Relaxed structures from a DFT study of F on O's site in amorphous In-Ga oxide (In:Ga = 2:1)

They can include metastable forms and reference structures, such as a clean host or a free molecule. Learned potentials proposed many of the starting structures, and made any amorphous part.

A periodic cell (FGa24In48O107, charge +1), relaxed in r2SCAN:
180
Lattice="13.1881 0 0 0 13.1881 0 0 0 13.1881" pbc="T T T"
In 2.476 0.854 0.189
In 8.301 0.99 0.232
O 7.543 7.4 0.33
O 2.808 11.934 0.342
O 11.958 10.593 0.351
In 0.762 11.195 0.386
O 10.232 12.902 0.499
O 10.58 8.196 0.565
O 2.428 6.923 0.728
Ga 4.436 11.172 0.792
Ga 8.834 8.586 0.884
O 3.779 3.69 0.955
Ga 0.593 7.011 0.979
O 8.153 10.294 0.952
In 11.877 0.941 1.057
In 10.044 4.061 1.083
O 0.71 0.384 1.237
O 6.373 1.996 1.336
O 11.884 3.049 1.294
Ga 0.238 4.022 1.4
O 7.513 4.811 1.407
O 0.411 8.757 1.552
Ga 11.766 9.287 1.642
O 9.017 2.415 1.84
O 5.597 8.266 1.905
O 7.784 13.034 1.949
O 3.589 0.876 2.049
O 12.878 5.765 1.988
In 9.45 11.849 2.2
In 6.977 6.657 2.35
In 3.563 7.719 2.296
Ga 7.146 3.29 2.428
O 5.23 11.352 2.444
In 5.782 0.255 2.455
F 4.64 5.905 2.578
O 0.678 11.29 2.622
O 8.349 8.273 2.714
O 3.06 9.645 2.73
O 1.371 3.646 2.77
O 10.027 5.311 2.78
In 6.807 9.953 2.843
In 3.397 2.891 2.932
O 10.924 10.481 2.916
O 10.973 0.22 2.98
In 1.904 13.068 3.106
O 11.626 8.06 3.186
O 5.448 3.473 3.442
Ga 11.504 6.228 3.37
In 1.092 9.355 3.527
In 9.7 1.756 3.71
O 1.996 7.267 3.812
O 8.456 10.769 3.881
In 12.18 11.943 4.046
In 9.859 8.845 4.057
O 7.967 3.103 4.157
In 1.372 5.219 4.164
O 6.949 5.783 4.172
Ga 3.922 10.35 4.194
Ga 5.086 5.177 4.385
O 0.37 0.215 4.508
O 5.716 0.635 4.471
O 2.655 1.512 4.509
O 3.124 11.942 4.496
O 3.266 4.429 4.575
O 10.659 3.336 4.72
In 8.934 4.994 4.667
O 12.606 5.582 4.717
O 5.59 9.759 4.659
O 9.984 6.821 5.021
O 8.858 0.455 5.103
O 0.06 10.296 5.117
In 6.219 2.504 5.268
O 4.673 6.81 5.34
O 2.739 9.541 5.508
In 4.051 0.206 5.692
Ga 1.188 1.252 5.788
In 8.994 11.578 5.783
In 2.811 7.486 5.893
O 11.085 11.858 5.922
O 5.523 4.372 6.099
O 9.823 9.428 6.053
Ga 11.376 2.931 6.313
Ga 6.301 9.569 6.342
O 1.635 5.768 6.495
O 7.215 8.033 6.482
In 1.559 11.086 6.451
In 3.399 3.791 6.65
Ga 8.848 1.212 6.746
O 4.547 2.014 6.665
In 12.714 6.234 6.664
In 11.796 9.934 6.743
O 7.172 11.149 6.708
O 12.456 1.449 6.753
O 1.554 2.782 6.792
O 8.225 5.399 6.772
In 6.163 6.246 6.792
O 2.126 13.094 6.817
In 9.234 7.497 6.904
O 7.271 2.071 7.088
O 12.94 8.221 7.196
O 9.861 2.63 7.305
O 12.155 4.185 7.49
O 4.809 12.493 7.551
O 9.362 12.951 7.724
O 12.98 11.374 7.846
O 10.941 6.638 7.929
O 2.985 7.684 7.953
In 11.562 12.951 7.967
In 8.3 3.798 8.134
O 5.418 9.671 8.15
Ga 6.293 11.566 8.326
In 5.613 1.691 8.424
In 0.249 2.625 8.421
O 2.408 10.63 8.391
O 3.817 4.72 8.475
Ga 3.588 9.234 8.67
O 10.989 9.451 8.675
In 2.156 5.9 8.757
O 5.856 6.602 8.835
In 3.076 12.705 8.809
O 8.689 8.2 8.912
Ga 11.355 5.099 8.998
Ga 12.121 7.949 9.005
O 13.16 6.114 9.174
O 6.522 0.002 9.41
O 6.588 3.403 9.368
O 9.503 4.931 9.445
O 12.155 1.292 9.494
O 3.845 1.397 9.511
O 7.809 10.882 9.453
In 6.695 8.344 9.581
Ga 9.581 10.082 9.649
O 1.232 12.933 9.696
O 8.926 1.976 9.828
O 1.513 3.584 9.759
O 10.544 11.927 9.847
In 8.659 12.993 9.755
Ga 9.225 6.723 9.946
In 0.532 10.938 9.855
O 0.173 8.899 9.99
In 5.288 5.08 10.185
O 11.863 4.043 10.444
O 3.505 8.795 10.455
O 4.101 11.693 10.486
O 10.905 7.197 10.572
Ga 2.847 2.459 10.677
In 10.706 2.391 10.931
O 2.139 6.16 10.944
O 7.688 6.687 10.879
Ga 0.09 0.591 10.985
Ga 7.663 2.79 10.986
In 0.418 4.886 11.139
O 3.929 3.847 11.31
In 1.523 8.094 11.298
In 5.347 13.175 11.299
O 6.356 9.316 11.353
O 9.508 9.976 11.523
Ga 3.484 10.319 11.523
O 12.915 12.016 11.598
O 1.478 1.654 11.693
O 6.642 4.154 11.815
O 8.508 12.674 11.813
O 6.715 1.498 11.892
O 1.642 10.108 11.878
In 10.822 11.656 12.039
O 11.894 1.251 12.141
O 4.91 6.264 12.136
In 7.574 10.833 12.099
O 4.054 1.335 12.191
O 9.142 2.854 12.352
Ga 11.128 7.034 12.389
O 13 6.954 12.454
In 7.918 5.551 12.584
In 3.161 5.224 12.822
O 10.046 5.574 12.811
In 5.571 8.068 12.797
In 5.27 2.881 12.931
O 5.817 11.909 12.911
O 1.109 4.436 13.028
O 4.14 9.574 13.111

A periodic cell (FGa24In48O107, charge +1), relaxed in HSE06:
180
Lattice="13.1881 0 0 0 13.1881 0 0 0 13.1881" pbc="T T T"
In 2.495 0.812 0.182
In 8.32 0.989 0.224
O 7.528 7.386 0.334
O 2.837 11.909 0.308
O 11.977 10.594 0.356
In 0.763 11.214 0.402
O 10.561 8.216 0.539
O 10.253 12.897 0.49
O 2.421 6.91 0.751
Ga 4.481 11.174 0.763
Ga 8.817 8.572 0.887
O 8.153 10.283 0.943
In 11.892 0.939 1.042
O 3.806 3.718 0.958
Ga 0.588 7.027 0.986
In 10.07 4.048 1.096
O 0.709 0.331 1.202
O 11.91 3.042 1.293
O 6.361 1.999 1.361
Ga 0.249 4.041 1.394
O 7.485 4.82 1.415
O 0.396 8.749 1.61
Ga 11.754 9.287 1.641
O 9.023 2.421 1.839
O 5.586 8.258 1.896
O 7.805 13.041 1.93
O 3.561 0.89 2.044
O 12.863 5.77 1.97
In 9.46 11.85 2.186
In 3.555 7.728 2.285
Ga 7.128 3.304 2.437
In 6.95 6.657 2.35
O 5.276 11.37 2.405
In 5.813 0.26 2.475
F 4.611 5.923 2.624
O 0.704 11.297 2.632
O 8.321 8.273 2.714
O 1.394 3.698 2.763
O 10.035 5.276 2.796
O 3.08 9.641 2.756
In 6.805 9.951 2.836
In 3.396 2.904 2.929
O 10.926 10.489 2.914
O 10.975 0.224 2.968
In 1.919 13.069 3.114
O 11.552 8.041 3.154
Ga 11.501 6.217 3.359
O 5.43 3.478 3.46
In 1.116 9.382 3.537
In 9.698 1.756 3.703
O 2.009 7.284 3.828
O 8.452 10.773 3.861
In 9.836 8.834 4.049
In 12.182 11.951 4.041
O 7.955 3.104 4.152
In 1.386 5.244 4.179
O 6.936 5.776 4.16
Ga 3.925 10.348 4.223
Ga 5.075 5.179 4.409
O 0.373 0.224 4.49
O 5.716 0.655 4.474
O 2.662 1.511 4.507
O 3.18 11.966 4.465
O 3.255 4.427 4.609
O 10.643 3.313 4.733
In 8.913 4.994 4.664
O 12.618 5.616 4.713
O 5.598 9.768 4.664
O 9.942 6.814 5.024
O 8.868 0.459 5.103
O 0.066 10.308 5.118
In 6.215 2.516 5.275
O 4.676 6.8 5.383
O 2.732 9.562 5.521
In 4.059 0.208 5.697
Ga 1.202 1.242 5.777
In 8.991 11.58 5.754
In 2.824 7.505 5.891
O 11.073 11.847 5.902
O 9.814 9.42 6.03
O 5.519 4.368 6.114
Ga 11.363 2.921 6.324
Ga 6.311 9.563 6.348
O 1.622 5.816 6.494
O 7.201 8.02 6.499
In 1.534 11.077 6.481
Ga 8.843 1.21 6.745
O 4.551 2.009 6.679
In 3.399 3.776 6.666
In 12.713 6.244 6.664
In 11.772 9.943 6.73
O 7.187 11.141 6.703
O 12.445 1.442 6.756
O 1.557 2.764 6.79
O 8.205 5.382 6.773
In 6.161 6.234 6.816
O 2.129 13.072 6.801
In 9.225 7.491 6.899
O 7.266 2.066 7.087
O 12.903 8.234 7.184
O 9.845 2.63 7.309
O 12.158 4.173 7.489
O 4.814 12.491 7.556
O 9.375 12.965 7.729
O 12.952 11.377 7.847
O 10.944 6.633 7.919
O 2.999 7.718 7.943
In 11.556 12.963 7.972
In 8.297 3.796 8.136
O 5.431 9.674 8.162
Ga 6.309 11.562 8.32
In 5.622 1.679 8.427
In 0.251 2.615 8.403
O 2.404 10.638 8.391
O 3.774 4.731 8.475
In 2.158 5.959 8.737
Ga 3.597 9.257 8.684
O 10.953 9.447 8.652
In 3.081 12.7 8.814
O 5.852 6.572 8.857
O 8.678 8.152 8.897
Ga 11.368 5.099 8.991
Ga 12.1 7.96 8.986
O 13.172 6.113 9.143
O 6.594 3.388 9.374
O 9.517 4.92 9.423
O 7.833 10.901 9.44
O 6.525 13.186 9.413
O 12.166 1.298 9.49
O 3.86 1.383 9.518
In 6.714 8.3 9.589
Ga 9.597 10.13 9.648
O 1.234 12.921 9.687
O 1.499 3.516 9.774
In 0.514 10.949 9.849
O 10.549 11.94 9.846
In 8.665 13.002 9.761
O 8.938 1.969 9.851
Ga 9.237 6.702 9.94
O 0.153 8.919 9.968
In 5.273 5.059 10.197
O 11.861 4.065 10.458
O 3.456 8.822 10.46
O 4.07 11.705 10.508
O 10.91 7.181 10.571
Ga 2.855 2.435 10.687
In 10.716 2.404 10.933
O 2.11 6.174 10.923
O 7.717 6.66 10.893
Ga 0.093 0.592 10.979
Ga 7.665 2.781 10.998
In 0.451 4.846 11.107
O 3.916 3.843 11.313
In 1.476 8.1 11.283
O 6.406 9.285 11.346
In 5.348 13.176 11.293
O 9.524 10.001 11.511
Ga 3.435 10.335 11.546
O 12.903 12.019 11.58
O 1.504 1.609 11.705
O 6.641 4.148 11.825
O 8.517 12.672 11.811
O 6.722 1.493 11.911
O 1.608 10.089 11.914
In 10.835 11.648 12.043
O 11.908 1.274 12.134
O 4.883 6.276 12.115
In 7.593 10.829 12.092
O 4.071 1.335 12.201
O 9.151 2.849 12.353
Ga 11.128 7.029 12.392
O 12.997 7.001 12.471
In 7.924 5.538 12.6
In 3.16 5.228 12.825
O 10.046 5.571 12.843
In 5.573 8.063 12.779
In 5.273 2.877 12.944
O 5.84 11.892 12.862
O 1.109 4.449 13.013
O 4.166 9.576 13.096

A periodic cell (FGa24In48O107, charge -1), relaxed in r2SCAN:
180
Lattice="13.1881 0 0 0 13.1881 0 0 0 13.1881" pbc="T T T"
In 2.559 0.704 0.151
In 8.238 1.004 0.256
O 10.096 12.93 0.316
O 7.447 7.381 0.397
O 11.839 10.675 0.472
In 0.689 11.159 0.467
O 10.544 8.202 0.608
O 2.296 6.897 0.663
O 2.681 11.862 0.772
O 3.717 3.591 0.891
In 11.832 0.894 1.023
Ga 0.485 7.018 0.991
Ga 8.775 8.528 0.961
O 8.167 10.269 0.96
Ga 4.127 10.755 0.973
In 10.014 4.024 1.084
O 0.672 0.346 1.2
O 6.316 1.967 1.328
O 11.838 3.009 1.305
Ga 0.185 3.981 1.326
O 7.526 4.802 1.448
O 0.363 8.78 1.525
Ga 11.72 9.291 1.69
O 9.001 2.357 1.83
O 7.704 12.988 1.934
In 3.61 7.796 2.027
O 3.558 0.874 2.057
O 12.936 5.732 2.083
In 9.387 11.807 2.118
In 5.676 0.204 2.425
Ga 7.066 3.276 2.399
In 6.893 6.687 2.375
O 5.605 8.331 2.356
O 5.211 11.307 2.404
F 4.558 5.886 2.494
O 3.067 9.707 2.631
O 1.324 3.584 2.682
O 0.557 11.238 2.705
O 10.093 5.294 2.758
O 8.372 8.255 2.781
O 10.885 0.152 2.905
In 3.32 2.848 2.894
O 10.84 10.482 2.944
In 6.774 9.957 3.002
In 1.844 13.01 3.052
O 11.688 8.11 3.237
O 5.359 3.471 3.38
Ga 11.455 6.294 3.508
In 1.066 9.316 3.56
In 9.616 1.683 3.712
O 2 7.298 3.716
In 1.296 5.287 3.912
O 8.432 10.807 3.968
O 7.902 3.066 4.095
In 9.856 8.897 4.105
In 12.112 11.921 4.086
O 6.915 5.73 4.168
Ga 3.886 10.333 4.186
Ga 4.944 5.158 4.276
O 5.659 0.632 4.436
O 0.299 0.224 4.481
O 2.588 1.487 4.475
O 3.14 4.452 4.492
In 8.977 4.932 4.539
O 3.041 11.916 4.513
O 10.598 3.266 4.711
O 12.64 5.61 4.774
O 5.545 9.97 4.833
O 10.064 6.836 4.926
O 8.861 0.501 5.232
In 6.145 2.517 5.219
O 4.659 6.831 5.197
O 0.003 10.295 5.176
O 2.612 9.484 5.375
In 3.993 0.218 5.662
Ga 1.135 1.255 5.758
In 2.823 7.453 5.841
In 8.966 11.63 5.889
O 5.43 4.391 5.997
O 11.072 11.862 5.996
O 9.879 9.427 6.116
O 7.334 8.105 6.235
Ga 11.264 2.924 6.345
In 6.35 6.27 6.373
Ga 6.36 9.618 6.439
In 1.53 11.113 6.426
O 8.413 5.412 6.514
O 4.465 2.057 6.599
In 3.301 3.847 6.585
O 1.715 5.776 6.588
O 1.48 2.793 6.749
In 12.807 6.21 6.74
O 12.36 1.463 6.781
O 2.067 13.127 6.829
Ga 8.813 1.305 6.879
In 9.29 7.48 6.86
In 11.819 9.943 6.857
O 7.218 11.16 6.934
O 7.21 2.176 7.028
O 12.958 8.21 7.257
O 9.755 2.789 7.397
O 12.123 4.186 7.461
O 4.86 12.609 7.516
O 9.4 13.034 7.81
O 10.932 6.627 7.946
O 3.13 7.689 7.912
In 8.06 4.064 8.043
O 13.01 11.377 7.979
In 11.58 12.946 8.02
O 5.483 9.484 8.16
O 2.526 10.672 8.239
In 5.567 1.6 8.326
In 0.227 2.679 8.408
O 3.741 4.676 8.445
O 6.611 5.952 8.445
Ga 3.631 9.268 8.626
Ga 6.195 11.538 8.565
In 2.222 6.023 8.827
O 11.023 9.423 8.793
In 3.153 12.691 8.799
Ga 11.232 5.032 8.924
O 8.615 8.209 8.868
O 0 6.109 9.138
Ga 12.222 7.935 9.093
O 6.635 0.116 9.352
O 3.768 1.465 9.427
O 6.615 3.228 9.385
O 9.41 4.951 9.426
O 12.324 1.226 9.516
In 6.558 7.868 9.556
Ga 9.491 9.97 9.644
O 7.798 10.877 9.615
O 1.449 3.635 9.788
In 5.3 4.873 9.882
Ga 9.282 6.771 9.902
O 10.481 11.912 9.947
In 8.654 12.948 9.857
O 9.021 1.864 9.994
O 0.388 8.789 10.014
In 0.682 10.84 10.048
O 1.485 12.754 9.964
O 4.795 11.546 10.055
O 11.837 4.049 10.37
O 3.437 9.11 10.435
O 5.002 6.814 10.508
Ga 2.784 2.519 10.582
O 10.948 7.205 10.575
Ga 0.181 0.562 11.023
In 10.76 2.396 10.996
Ga 7.732 2.862 10.976
O 2.143 6.242 11.006
O 7.88 6.842 11.009
In 0.324 5.059 11.108
O 3.935 3.814 11.301
O 6.191 9.123 11.339
Ga 4.571 10.155 11.427
In 5.694 13.068 11.364
In 1.792 8.237 11.528
O 9.522 9.876 11.536
O 12.861 12.036 11.624
O 1.593 1.626 11.716
O 6.624 4.258 11.761
O 6.775 1.635 11.934
O 7.87 12.568 11.872
O 1.499 10.157 12.039
In 10.854 11.531 12.027
In 7.561 10.535 12.079
O 4.242 1.061 12.243
O 12.022 1.34 12.166
O 9.175 2.956 12.389
Ga 11.067 7.058 12.41
O 12.899 6.865 12.49
In 5.298 7.409 12.531
In 7.956 5.556 12.619
O 5.346 11.375 12.689
In 3.067 5.149 12.835
O 10.052 5.579 12.848
In 5.236 2.836 12.856
O 1.031 4.382 12.946
O 4.026 9.156 13.17

A periodic cell (FGa24In48O107, charge -1), relaxed in HSE06:
180
Lattice="13.1881 0 0 0 13.1881 0 0 0 13.1881" pbc="T T T"
O 4.112 9.267 0.018
In 2.542 0.715 0.152
In 8.279 1.018 0.254
O 10.122 12.893 0.295
O 7.466 7.367 0.386
O 11.878 10.647 0.417
In 0.71 11.142 0.462
O 10.526 8.212 0.579
O 2.316 6.91 0.695
Ga 4.27 10.946 0.813
O 2.704 11.869 0.783
O 3.768 3.646 0.911
Ga 8.762 8.547 0.941
O 8.185 10.29 0.91
In 11.819 0.905 1.031
Ga 0.501 6.998 0.974
In 10.068 4.005 1.093
O 0.665 0.299 1.183
O 11.907 3.024 1.233
Ga 0.231 3.997 1.328
O 6.345 2.029 1.352
O 7.489 4.841 1.462
O 0.34 8.746 1.507
Ga 11.709 9.28 1.645
O 9.253 2.237 1.743
In 3.765 7.983 1.747
O 7.738 13.023 1.927
O 3.543 0.905 2.041
O 12.987 5.731 2.112
In 9.41 11.812 2.086
O 5.692 8.397 2.349
O 5.288 11.384 2.271
In 5.71 0.263 2.42
Ga 6.866 3.418 2.425
In 6.92 6.739 2.394
F 4.433 6.041 2.572
O 1.315 3.578 2.71
O 0.562 11.186 2.693
O 10.104 5.255 2.767
O 8.399 8.278 2.757
O 10.906 0.115 2.908
In 3.274 2.849 2.904
O 2.982 9.465 2.91
O 10.848 10.461 2.901
In 6.768 10.04 2.994
In 1.883 12.936 3.04
O 11.688 8.093 3.231
O 5.247 3.545 3.404
Ga 11.424 6.287 3.554
In 0.941 9.218 3.558
In 9.573 1.645 3.679
O 8.447 10.833 3.934
O 7.846 3.064 3.986
In 1.205 5.274 3.951
O 6.854 5.732 4.15
In 9.865 8.9 4.076
In 12.137 11.903 4.07
O 1.593 7.308 4.188
Ga 4.822 5.241 4.303
O 5.662 0.695 4.412
Ga 3.818 10.2 4.374
O 3.138 11.891 4.434
O 0.338 0.186 4.46
O 2.611 1.459 4.473
O 3.052 4.48 4.543
In 8.951 4.897 4.513
O 10.497 3.213 4.747
O 12.53 5.481 4.824
O 5.573 9.997 4.815
O 10.011 6.829 4.889
O 8.833 0.499 5.218
In 6.117 2.564 5.212
O 0.049 10.283 5.196
O 4.58 6.847 5.315
In 4.019 0.187 5.629
Ga 1.173 1.201 5.738
O 2.792 9.532 5.782
In 8.963 11.633 5.859
O 5.376 4.4 5.977
In 2.722 7.433 5.98
O 11.061 11.824 5.955
O 9.879 9.397 6.08
O 7.319 8.075 6.262
Ga 11.235 2.923 6.363
In 6.337 6.245 6.361
Ga 6.345 9.591 6.429
O 8.393 5.383 6.474
In 1.508 11.065 6.54
O 4.457 2.04 6.594
In 3.277 3.822 6.602
In 12.789 6.201 6.738
O 12.323 1.451 6.774
O 1.497 2.705 6.772
O 1.665 5.681 6.756
In 9.283 7.46 6.834
In 11.805 9.93 6.833
O 2.102 13.063 6.802
Ga 8.793 1.311 6.856
O 7.224 11.132 6.913
O 7.2 2.208 6.994
O 12.945 8.198 7.258
O 9.733 2.773 7.418
O 12.11 4.163 7.498
O 4.863 12.605 7.492
O 9.402 13.042 7.777
O 10.922 6.624 7.91
In 8.097 4.079 8.048
O 3.024 7.641 8.036
O 12.98 11.375 7.969
In 11.571 12.954 8.017
O 5.454 9.427 8.134
In 5.576 1.635 8.303
In 0.215 2.664 8.387
O 6.63 5.918 8.421
O 2.475 10.675 8.399
O 3.763 4.598 8.477
Ga 6.221 11.575 8.522
Ga 3.606 9.242 8.614
O 10.995 9.416 8.749
In 3.174 12.711 8.786
In 2.203 5.902 8.876
O 8.605 8.194 8.864
Ga 11.288 5.074 8.972
Ga 12.203 7.946 9.085
O 13.103 6.108 9.209
O 6.661 0.152 9.304
O 6.656 3.227 9.384
O 9.444 4.968 9.413
O 12.333 1.242 9.509
O 3.822 1.459 9.471
In 6.564 7.848 9.494
Ga 9.493 9.98 9.617
O 7.818 10.905 9.577
O 1.435 3.652 9.77
In 8.681 12.962 9.832
In 5.331 4.857 9.876
Ga 9.261 6.767 9.907
O 10.503 11.938 9.919
O 1.488 12.809 9.916
O 9.042 1.854 10.027
O 0.337 8.836 10.021
In 0.724 10.875 10.034
O 4.843 11.566 9.993
O 11.824 4.065 10.442
O 3.493 9.091 10.447
O 5.033 6.804 10.451
Ga 2.784 2.548 10.561
O 10.91 7.228 10.585
Ga 0.188 0.577 11.009
In 10.766 2.405 11.017
Ga 7.742 2.862 10.986
O 2.123 6.249 11.017
O 7.849 6.793 11.002
In 0.311 5.057 11.157
O 3.933 3.823 11.313
O 6.248 9.129 11.3
Ga 4.656 10.168 11.327
In 5.72 13.129 11.293
In 1.784 8.255 11.434
O 9.545 9.915 11.496
O 12.898 12.037 11.587
O 1.613 1.636 11.706
O 6.613 4.255 11.772
O 7.89 12.6 11.828
O 6.786 1.646 11.962
O 1.53 10.149 12.032
In 7.608 10.573 12.036
In 10.899 11.542 11.994
O 12.009 1.308 12.159
O 4.273 1.024 12.301
O 9.165 3 12.371
Ga 11.05 7.044 12.409
In 5.377 7.391 12.438
O 12.872 6.813 12.505
In 7.971 5.527 12.632
O 5.412 11.421 12.555
In 5.226 2.827 12.856
In 3.104 5.184 12.855
O 10.045 5.576 12.888
O 1.09 4.404 12.962

A periodic cell (Ga24In48O108), relaxed in r2SCAN:
180
Lattice="13.1881 0 0 0 13.1881 0 0 0 13.1881" pbc="T T T"
In 2.513 0.765 0.17
In 8.229 1.019 0.239
In 0.746 11.125 0.344
O 10.112 12.889 0.347
O 7.511 7.357 0.403
O 11.936 10.572 0.366
O 10.547 8.18 0.625
O 2.402 6.903 0.736
O 2.663 11.884 0.804
O 3.716 3.61 0.906
In 11.824 0.928 1.016
Ga 0.573 6.986 0.978
Ga 8.806 8.514 1.011
O 8.154 10.24 0.967
Ga 4.098 10.762 0.992
In 9.967 4.048 1.107
O 0.668 0.412 1.209
O 6.346 1.982 1.321
O 11.825 3.049 1.263
Ga 0.198 3.986 1.354
O 7.571 4.793 1.453
O 0.397 8.746 1.524
Ga 11.757 9.274 1.672
O 9.013 2.336 1.84
O 7.649 12.921 1.84
O 5.617 8.435 1.902
O 3.561 0.909 2.058
O 12.97 5.742 2.108
In 9.392 11.849 2.149
In 5.663 0.235 2.423
Ga 7.069 3.286 2.425
In 6.831 6.64 2.418
In 3.59 7.603 2.38
O 5.173 11.325 2.412
O 4.771 5.955 2.517
O 3.107 9.616 2.643
O 1.308 3.558 2.728
O 0.567 11.24 2.652
O 10.066 5.304 2.792
O 8.314 8.243 2.806
O 10.902 0.179 2.91
In 3.343 2.891 2.914
In 6.792 9.997 2.866
O 10.856 10.475 2.889
In 1.853 13.024 3.032
O 11.652 8.087 3.234
O 5.392 3.459 3.427
Ga 11.474 6.26 3.471
In 1.08 9.347 3.535
In 9.669 1.746 3.726
O 1.919 7.293 3.834
O 8.441 10.802 3.917
In 1.274 5.23 4.001
In 12.139 11.92 4.046
O 7.932 3.099 4.127
In 9.85 8.875 4.09
Ga 3.915 10.357 4.168
Ga 4.968 5.237 4.265
O 6.963 5.802 4.274
O 5.69 0.653 4.44
O 0.335 0.203 4.483
O 2.607 1.51 4.487
O 3.153 4.475 4.526
O 3.08 11.938 4.466
In 8.921 4.997 4.629
O 10.619 3.331 4.728
O 5.585 9.833 4.696
O 12.599 5.585 4.791
O 10.027 6.821 5.001
O 8.869 0.468 5.151
In 6.158 2.552 5.245
O 0.019 10.285 5.154
O 4.622 6.882 5.289
O 2.67 9.531 5.416
In 4.011 0.245 5.647
Ga 1.156 1.267 5.755
In 8.98 11.598 5.838
In 2.758 7.475 5.899
O 11.08 11.86 5.948
O 5.413 4.433 6.029
O 9.854 9.431 6.099
Ga 11.335 2.954 6.327
O 7.266 8.08 6.423
Ga 6.346 9.631 6.355
In 1.537 11.122 6.417
O 4.497 2.073 6.628
In 3.336 3.874 6.631
O 1.653 5.756 6.615
In 6.202 6.285 6.617
O 12.424 1.478 6.737
O 8.256 5.426 6.734
In 12.742 6.246 6.732
Ga 8.818 1.234 6.795
O 1.527 2.791 6.785
In 11.812 9.943 6.827
O 7.191 11.188 6.831
O 2.089 13.121 6.803
In 9.256 7.487 6.899
O 7.249 2.144 7.045
O 9.835 2.661 7.347
O 12.97 8.234 7.275
O 12.115 4.204 7.509
O 4.804 12.56 7.475
O 9.401 12.989 7.769
O 10.93 6.661 7.949
O 2.988 7.709 7.95
O 12.994 11.398 7.92
In 11.589 12.98 7.953
In 8.263 3.862 8.103
O 5.433 9.624 8.09
O 2.452 10.673 8.32
In 5.573 1.742 8.383
In 0.232 2.687 8.412
O 3.773 4.705 8.533
Ga 6.156 11.586 8.457
Ga 3.608 9.278 8.578
O 5.957 6.507 8.738
In 2.15 5.957 8.817
O 11.051 9.475 8.798
In 3.131 12.741 8.774
O 8.684 8.247 8.912
Ga 11.3 5.119 9.011
Ga 12.215 7.976 9.117
O 13.121 6.133 9.202
O 6.594 0.132 9.303
O 6.602 3.415 9.353
O 12.239 1.272 9.489
O 3.782 1.477 9.45
O 9.441 4.974 9.464
In 6.652 8.278 9.529
O 7.744 10.845 9.556
Ga 9.533 10.05 9.66
O 1.438 3.684 9.783
O 1.376 12.874 9.806
In 8.626 12.986 9.796
O 8.964 1.952 9.89
In 0.687 10.89 9.941
Ga 9.221 6.777 9.967
O 10.443 11.933 9.951
In 5.264 5.056 10.145
O 0.358 8.832 10.078
O 4.688 11.601 10.067
O 3.717 8.886 10.36
O 11.834 4.076 10.451
Ga 2.76 2.537 10.572
O 10.897 7.219 10.611
O 7.703 6.808 10.935
Ga 0.145 0.581 10.987
In 10.732 2.406 10.964
Ga 7.695 2.863 10.968
O 2.139 6.275 10.989
In 0.331 5.077 11.18
O 3.916 3.781 11.316
In 5.639 13.092 11.335
In 1.929 8.3 11.426
O 6.21 9.226 11.357
Ga 4.47 10.249 11.399
O 9.498 9.928 11.547
O 12.903 12.021 11.592
O 1.551 1.644 11.691
O 6.626 4.206 11.782
O 1.765 10.295 11.838
O 7.918 12.651 11.809
O 6.71 1.632 11.886
In 10.882 11.557 12.028
O 11.948 1.275 12.131
O 4.851 6.235 12.067
In 7.578 10.659 12.121
O 4.197 1.05 12.269
O 9.146 2.875 12.376
Ga 11.064 7.021 12.437
O 12.889 6.82 12.527
In 7.889 5.558 12.597
O 5.399 11.41 12.691
In 3.131 5.194 12.837
O 9.985 5.569 12.83
In 5.205 2.815 12.879
In 5.544 7.933 12.931
O 1.079 4.414 12.997
O 3.941 9.29 13.034
